Relaxed surfaces of CoNi3Si4 (Pm)

Miller indices refer to the conventional cell with roughly a = 5.1 Å, b = 3.3 Å, c = 5.7 Å, beta = 90.2°. A slab's termination, or an adsorbate's site, needn't be the most stable one. Unless it was free, the lattice is the bulk crystal's, which may come from another functional.

A (211) slab (6 Co, 18 Ni and 24 Si atoms), relaxed in r2SCAN with the first 16 atoms held:
48
Lattice="6.5261 0 0 -3.2405 7.6285 0 0 0 24.6284" pbc="T T F"
Si -0.314 3.765 10.801
Ni 1.064 1.894 11.247
Si 2.978 3.291 11.348
Ni 2.701 5.657 11.299
Si 3.025 0.709 11.439
Co 4.899 2.094 11.518
Ni 0.015 5.949 11.472
Si 6.243 0.226 11.932
Si -1.941 5.857 12.696
Ni -0.563 3.987 13.142
Ni 4.314 0.121 13.195
Si 1.351 5.383 13.244
Si 1.398 2.801 13.334
Ni 1.629 0.413 13.367
Co 3.273 4.186 13.413
Si 4.617 2.319 13.828
Si -0.139 7.369 7.17
Ni 0.966 5.394 7.543
Si 2.855 6.713 7.472
Ni 5.779 1.417 7.633
Si 3.054 4.214 7.58
Co -1.659 5.667 7.84
Ni 3.199 1.911 7.879
Si -0.416 3.669 7.978
Si 1.186 1.641 8.765
Ni 4.317 3.58 9.439
Ni -0.576 7.458 9.435
Si 4.605 1.169 9.501
Ni 1.643 3.771 9.513
Si 1.387 6.212 9.548
Co 3.305 7.524 9.584
Si -1.876 5.733 10.07
Si 6.196 0.318 14.611
Ni -2.169 6.125 15.011
Si -0.241 7.499 15.119
Ni 2.689 2.305 15.153
Ni 0.007 2.479 15.224
Si -0.191 4.885 15.176
Co 1.698 6.2 15.264
Si 3.173 4.429 15.876
Si 4.67 2.423 16.641
Ni 1.173 4.09 16.787
Ni 5.95 0.426 16.879
Ni -1.379 4.666 17.028
Co 3.321 0.704 17.099
Si 1.316 1.8 17.066
Si -1.777 6.958 17.207
Si 0.743 6.237 17.398

A (21-1) slab (6 Co, 18 Ni and 24 Si atoms), relaxed in r2SCAN with the first 18 atoms held:
48
Lattice="6.5261 0 0 3.2667 7.6173 0 0 0 24.7276" pbc="T T F"
Si 6.232 2.144 10.125
Si 4.652 0.215 10.806
Co 1.627 2.091 11.333
Ni 6.522 5.942 11.288
Si 4.611 7.388 11.334
Ni 4.317 2.381 11.505
Si 4.567 4.733 11.499
Ni 2.682 6.142 11.562
Si 7.859 4.234 12.023
Si 6.279 2.305 12.704
Ni 4.882 0.415 13.186
Si 2.971 1.861 13.232
Co 3.254 4.181 13.231
Ni 5.944 4.47 13.403
Si 6.193 6.823 13.397
Ni 1.042 0.615 13.46
Si 2.959 6.323 13.921
Si 7.905 4.395 14.602
Si 3.916 3.901 7.304
Si 1.401 3.218 7.462
Ni 3.3 1.768 7.6
Si 1.247 0.705 7.669
Co 8.463 5.409 7.662
Ni 5.913 2.091 7.855
Ni 4.453 6.029 7.903
Si 4.686 0.039 8.097
Si 6.476 5.68 8.712
Ni 4.952 3.92 9.441
Co 6.513 0.016 9.452
Ni 2.678 0.175 9.525
Si 3.054 5.291 9.519
Si 2.974 2.602 9.615
Ni 7.612 4.001 9.686
Ni 6.5 2.552 15.059
Si 4.581 3.976 15.11
Si 4.523 1.272 15.249
Co 4.879 6.386 15.208
Ni 7.526 6.525 15.246
Ni 2.647 2.657 15.31
Si 1.165 0.859 15.988
Si 2.872 6.526 16.599
Co 3.152 0.535 16.827
Ni 8.105 4.49 16.878
Ni 5.727 1.147 17.121
Ni 4.169 4.75 17.12
Si 6.244 5.9 17.085
Si 6.076 3.409 17.25
Si 3.577 2.618 17.518

A (111) slab (5 Co, 15 Ni and 20 Si atoms), relaxed in r2SCAN with the first 12 atoms held:
40
Lattice="6.07 0 0 1.735 6.2913 0 0 0 26.1163" pbc="T T F"
Si 6.148 4.756 10.974
Ni 3.901 5.087 11.694
Ni 2.974 2.557 11.952
Si 6.794 2.938 12.694
Ni 5.132 1.362 12.897
Si 2.174 5.877 13.005
Si 2.92 0.543 13.08
Co 6.054 5.087 13.218
Si 4.399 3.55 13.445
Ni 2.152 3.882 14.165
Ni 1.225 1.352 14.422
Si 5.045 1.733 15.165
Ni 6.103 4.658 7.462
Si 3.976 5.256 7.788
Si 6.223 2.53 8.019
Si 3.812 1.925 8.117
Ni 2.301 3.602 8.09
Co 1.683 1.034 8.435
Si 1.676 5.893 8.352
Ni 5.585 6.24 9.282
Ni 4.683 3.717 9.473
Si 2.467 4.135 10.231
Ni 0.786 2.577 10.422
Si 2.201 0.813 10.595
Si 4.659 1.721 10.594
Co 0.043 0.004 10.656
Ni 3.376 0.166 15.375
Si 6.504 4.685 15.496
Si 2.908 5.634 15.554
Co 4.308 3.881 15.688
Si 2.645 2.344 15.887
Ni 6.463 2.708 16.647
Ni 5.542 0.151 16.864
Si 3.351 0.549 17.734
Ni 3.305 5.384 17.793
Co 2.725 2.8 18.009
Si 7.247 4.431 18.042
Si 4.839 3.838 18.064
Si 1.107 1.239 18.367
Ni 5.019 1.734 18.66

A (101) slab (3 Co, 9 Ni and 12 Si atoms), relaxed in r2SCAN with the first 10 atoms held:
24
Lattice="3.2583 0 0 0 7.6402 0 0 0 24.6477" pbc="T T F"
Si 1.629 0.324 10.057
Si 0 2.188 10.8
Si 0 5.406 11.393
Ni 1.629 3.778 11.557
Co 0 7.639 11.604
Ni 1.629 5.986 13.006
Ni 0 2.22 13.056
Si 1.629 0.59 13.172
Si 1.629 3.768 13.847
Si 0 5.632 14.591
Si 0 6.326 7.074
Si 0 1.942 7.579
Ni 1.629 0.295 7.803
Co 0 4.181 7.9
Ni 1.629 2.525 9.214
Si 1.629 4.776 9.33
Ni 0 6.416 9.329
Si 0 1.206 15.238
Ni 1.629 7.218 15.27
Co 0 3.445 15.396
Ni 1.629 1.808 16.702
Ni 0 5.72 16.821
Si 1.629 4.097 16.895
Si 1.629 7.285 17.565

A (112) slab (6 Co, 18 Ni and 24 Si atoms), relaxed in r2SCAN with the first 19 atoms held:
48
Lattice="6.07 0 0 -2.586 7.8931 0 0 0 25.5592" pbc="T T F"
Ni 0.811 2.539 10.648
Ni -0.42 6.454 10.672
Si 2.474 4.099 10.949
Si 0.078 4.446 11.854
Ni 2.974 2.052 12.094
Co 1.733 5.976 12.119
Si -2.147 6.793 12.164
Si 0.334 7.679 12.535
Ni 5.132 0.621 12.617
Ni 3.901 4.536 12.641
Si 0.724 2.181 12.918
Si 4.399 2.528 13.823
Ni 1.225 0.133 14.063
Co -0.016 4.058 14.088
Si 2.174 4.875 14.133
Si -1.415 5.761 14.505
Ni 2.152 2.617 14.61
Ni 0.797 6.596 14.587
Si 5.045 0.263 14.888
Si -0.251 1.058 7.736
Si -0.724 7.62 7.73
Si 3.922 2.677 8.228
Co 1.773 1.845 8.334
Si 0.299 3.505 8.434
Ni 0.305 5.757 8.359
Ni 3.872 0.403 8.737
Ni 2.481 4.335 8.742
Si -1.912 5.887 8.932
Si 1.888 6.349 9.833
Co 0.112 0.035 9.907
Ni 4.747 3.962 10.1
Si 2.241 0.824 10.283
Si 4.701 1.682 10.536
Si 2.642 0.614 15.782
Co 4.321 2.151 16.033
Ni 2.975 6.099 15.997
Si 0.397 2.955 16.142
Si 2.958 3.871 16.442
Ni -0.973 4.736 16.543
Ni 0.381 0.682 16.595
Si 0.713 6.262 16.944
Ni 1.24 4.211 17.8
Si -1.538 6.617 17.787
Co 2.651 0.324 17.94
Si 4.82 1.276 18.233
Ni 2.374 6.954 18.233
Ni 3.188 2.749 18.333
Si 1.104 1.971 18.467

A (210) slab (6 Co, 18 Ni and 24 Si atoms), relaxed in r2SCAN with the first 20 atoms held:
48
Lattice="5.6545 0 0 0.0151 8.2882 0 0 0 25.6909" pbc="T T F"
Si 4.376 1.857 10.628
Si 0.627 6.044 10.572
Si 3.506 7.751 11.037
Si 1.515 3.585 11.065
Ni 2.167 1.324 11.306
Ni 2.833 5.465 11.309
Co 5.655 2.563 12.365
Ni 4.995 6.703 12.37
Si 0.612 0.318 12.585
Si 4.376 4.418 12.641
Si 3.491 2.025 13.05
Si 1.515 6.147 13.078
Ni 2.167 3.886 13.319
Ni 2.833 8.027 13.323
Ni 4.979 0.977 14.383
Co 5.655 5.125 14.378
Si 0.612 2.88 14.599
Si 4.376 6.98 14.654
Si 1.5 0.42 15.092
Si 3.491 4.587 15.063
Si 3.202 2.637 7.124
Si 1.481 6.93 7.129
Ni 2.814 0.429 7.415
Ni 2.139 4.662 7.443
Ni 4.861 1.65 8.4
Si 0.49 3.52 8.409
Co 0.089 5.803 8.441
Si 4.435 7.623 8.49
Si 1.423 1.156 8.959
Si 3.606 5.254 8.974
Ni 2.221 7.062 9.33
Ni 2.829 3.003 9.393
Co 0.018 8.275 10.318
Ni 5.004 4.142 10.382
Ni 2.826 2.291 15.32
Ni 2.177 6.449 15.305
Ni 5.024 3.526 16.348
Co 5.658 7.588 16.315
Si 0.711 5.361 16.647
Si 4.307 1.209 16.781
Si 1.613 2.996 17.217
Si 3.411 7.175 17.155
Ni 2.045 0.715 17.285
Ni 2.886 4.873 17.256
Ni 4.952 5.993 18.229
Co 5.645 2.011 18.328
Si 0.266 8.102 18.512
Si 4.317 3.767 18.584

A (11-1) slab (5 Co, 15 Ni and 20 Si atoms), relaxed in r2SCAN with the first 12 atoms held:
40
Lattice="6.07 0 0 -1.7631 6.2834 0 0 0 26.1327" pbc="T T F"
Si 4.76 2.718 10.948
Co 2.57 2.397 11.701
Ni 1.634 4.929 11.958
Si -0.578 4.567 12.715
Ni 3.796 6.122 12.909
Si 0.915 1.627 13.05
Si 3.31 0.658 13.067
Ni 4.738 2.398 13.233
Si 3.011 3.917 13.422
Co 0.821 3.596 14.175
Ni -0.115 6.128 14.432
Si 3.743 5.766 15.189
Ni 4.852 2.758 7.402
Si 2.717 2.205 7.793
Si -1.098 4.851 8.013
Ni 1.051 3.825 8.098
Si 2.593 5.522 8.127
Ni 2.188 0.093 8.354
Si 0.389 1.534 8.384
Co 4.312 1.214 9.238
Ni 3.384 3.742 9.456
Si 1.167 3.372 10.262
Ni -0.54 4.919 10.432
Si 2.658 0.424 10.581
Si 3.296 5.751 10.58
Ni 0.421 1.212 10.746
Ni 3.799 1.034 15.408
Si 1.56 1.861 15.525
Si 5.235 2.826 15.537
Ni 2.991 3.61 15.706
Si 1.251 5.122 15.891
Co -0.957 4.775 16.711
Ni -0.088 1.025 16.877
Si 3.824 0.674 17.79
Ni 2.042 2.147 17.755
Si -0.139 3.013 17.999
Si 3.524 3.748 18.083
Ni 1.377 4.694 18.051
Si 1.484 0.024 18.351
Co 3.686 5.79 18.767

A (21-2) slab (7 Co, 21 Ni and 28 Si atoms), relaxed in r2SCAN with the first 22 atoms held:
56
Lattice="7.6178 0 0 -3.4318 7.5444 0 0 0 25.9925" pbc="T T F"
Co 3.43 0.9 10.774
Si -1.017 4.572 10.945
Ni 1.225 4.443 11.166
Ni -0.421 2.33 11.556
Si 1.859 2.221 11.743
Ni -2.629 5.88 11.935
Si 6.872 0.114 12.12
Si 4.933 1.932 12.237
Co 3.43 3.714 12.415
Si -1.017 7.386 12.587
Ni 1.225 7.258 12.807
Ni -0.421 5.144 13.197
Si 1.859 5.035 13.385
Ni 0.803 1.151 13.577
Si -0.745 2.929 13.762
Si 4.933 4.747 13.879
Co 3.43 6.529 14.057
Si 2.415 2.657 14.229
Ni 4.656 2.528 14.449
Ni 3.01 0.414 14.839
Si 5.291 0.305 15.026
Ni 0.803 3.965 15.219
Ni 1.456 5.665 7.368
Si -0.232 7.32 7.617
Si 3.331 6.627 7.704
Ni -2.162 6.289 8.005
Ni 3.752 4.369 8.346
Si -1.565 4.136 8.453
Ni 5.075 0.326 8.707
Si 3.395 2.083 8.759
Si 1.484 3.891 8.814
Si 6.707 1.864 9.125
Co -0.017 5.645 9.232
Ni 1.272 1.687 9.578
Ni 3.786 7.143 9.952
Si -1.596 6.983 10.112
Ni 4.986 3.033 10.265
Si 3.439 4.877 10.483
Si 1.537 6.672 10.599
Si -0.791 5.733 15.394
Si 0.711 0.02 15.525
Co -0.808 1.93 15.817
Si 2.413 5.445 15.84
Ni 4.622 5.279 16.038
Ni 2.939 3.185 16.426
Ni 0.801 6.753 16.747
Si 5.116 3.036 16.879
Si 2.711 0.976 17.213
Co -0.814 4.497 17.237
Si 0.812 2.802 17.26
Si 5.797 0.718 17.546
Ni 0.461 0.502 17.669
Ni 2.952 6.085 17.957
Si -2.484 5.785 18.235
Si 0.961 5.152 18.446
Co -0.647 6.757 18.659

A (212) slab (7 Co, 21 Ni and 28 Si atoms), relaxed in r2SCAN with the first 20 atoms held:
56
Lattice="7.6402 0 0 3.4441 7.5387 0 0 0 25.2458" pbc="T T F"
Si 7.316 2.187 10.628
Ni 8.864 3.993 10.764
Si 2.234 0.107 10.964
Co 0.002 0.001 11.146
Ni 5.098 5.426 11.539
Si 2.854 5.343 11.683
Ni 3.862 1.433 11.925
Si 5.452 3.221 12.09
Si 7.316 5.003 12.267
Ni 8.864 6.809 12.402
Si 2.234 2.924 12.602
Co 7.642 2.817 12.784
Ni 1.654 0.704 13.178
Si 7.05 0.62 13.321
Ni 3.862 4.249 13.563
Si 5.452 6.038 13.728
Si 3.872 0.281 13.905
Ni 5.42 2.087 14.04
Si 9.875 5.74 14.24
Co 7.642 5.634 14.422
Ni 7.405 1.059 7.299
Si 1.357 2.691 7.441
Si 3.442 4.04 7.397
Ni 4.549 5.999 7.598
Si 5.546 2.083 7.692
Co 3.4 1.87 7.945
Si 6.299 7.207 8.332
Ni 8.54 7.413 8.308
Ni 7.249 3.324 8.688
Si 8.932 5.08 8.693
Si 10.7 7.006 8.914
Ni 1.275 1.186 9.207
Si 5.663 4.889 9.21
Co 3.429 4.815 9.599
Ni 5.085 2.673 9.929
Si 2.861 2.575 10.038
Ni 7.321 6.138 10.256
Si 5.429 0.436 10.463
Ni 1.673 3.525 14.808
Si 7.034 3.463 14.993
Ni 3.862 7.079 15.174
Si 2.008 1.311 15.373
Si 3.915 3.095 15.549
Ni 5.481 5.013 15.768
Si 6.444 1.021 15.945
Co 4.203 0.824 16.012
Ni 9.351 6.346 16.39
Ni 8.088 2.394 16.78
Si 7.188 6.172 16.764
Si 1.999 4.144 17.045
Ni 5.443 7.537 17.164
Si 3.789 5.943 17.257
Co 4.178 3.763 17.616
Si 6.475 3.813 17.587
Si 3.244 1.751 17.919
Ni 5.598 1.773 17.875
